Relaxed surfaces of FeCo5Ge3 (P63/mcm)

Miller indices refer to the conventional cell with roughly a = 7.0 Å, c = 5.0 Å. A slab's termination, or an adsorbate's site, needn't be the most stable one. Unless it was free, the lattice is the bulk crystal's, which may come from another functional.

A (10-10) slab (40 Co, 8 Fe and 24 Ge atoms, net moment 38.1 μB), relaxed in RPBE with the first 36 atoms held:
72
Lattice="5.0649 7.0657 0 -5.0649 7.0657 0 0 0 24.5693" pbc="T T F"
Ge 1.266 2.08 5.69
Ge -1.266 4.985 5.69
Ge 1.266 9.146 5.69
Ge -1.266 12.051 5.69
Co -1.266 2.515 5.876
Co 1.266 4.551 5.876
Co -1.266 9.581 5.876
Co 1.266 11.616 5.876
Co 0 0 6.125
Co -2.532 7.066 6.125
Co 0 7.066 6.125
Co 2.532 7.066 6.125
Fe -2.532 3.533 7.82
Fe 0 3.533 7.82
Fe 2.532 3.533 7.82
Fe 0 10.599 7.82
Ge -3.799 5.954 7.916
Ge 1.266 5.954 7.916
Ge -1.266 8.178 7.916
Ge 3.799 8.178 7.916
Co -1.266 5.772 8.045
Co 3.799 5.772 8.045
Co -3.799 8.359 8.045
Co 1.266 8.359 8.045
Co -1.266 2.39 9.876
Co 1.266 4.676 9.876
Co -1.266 9.456 9.876
Co 1.266 11.741 9.876
Co 0 0 10.001
Co -2.532 7.066 10.001
Co 0 7.066 10.001
Co 2.532 7.066 10.001
Ge 1.266 2.313 10.13
Ge -1.266 4.752 10.13
Ge 1.266 9.379 10.13
Ge -1.266 11.818 10.13
Ge -3.798 5.843 11.899
Ge 1.266 5.843 11.899
Ge -1.266 8.291 11.899
Ge 3.799 8.29 11.899
Co 0.001 3.531 11.98
Co 2.532 3.536 11.98
Co 0.001 10.602 11.98
Co 2.532 10.596 11.98
Co -1.266 5.955 12.189
Co 3.799 5.956 12.191
Co -3.795 8.179 12.193
Co 1.262 8.179 12.193
Co -1.266 2.252 13.977
Co 1.264 4.816 13.976
Co -1.266 9.321 13.975
Co 1.268 11.882 13.976
Ge 1.266 2.435 14.119
Ge -1.266 4.633 14.115
Ge 1.267 9.5 14.119
Ge -1.266 11.702 14.117
Fe 0 0.002 14.205
Fe -2.533 7.066 14.207
Fe 0 7.066 14.207
Fe 2.533 7.068 14.204
Co -2.531 3.536 15.936
Co -0.002 3.536 15.936
Co 2.533 3.535 15.932
Co 0 10.601 15.931
Co -1.266 6.054 16.162
Co 3.799 6.063 16.161
Co -3.801 8.07 16.162
Co 1.268 8.07 16.162
Ge -3.798 5.615 16.327
Ge 1.266 5.615 16.327
Ge -1.266 8.516 16.321
Ge 3.799 8.52 16.327
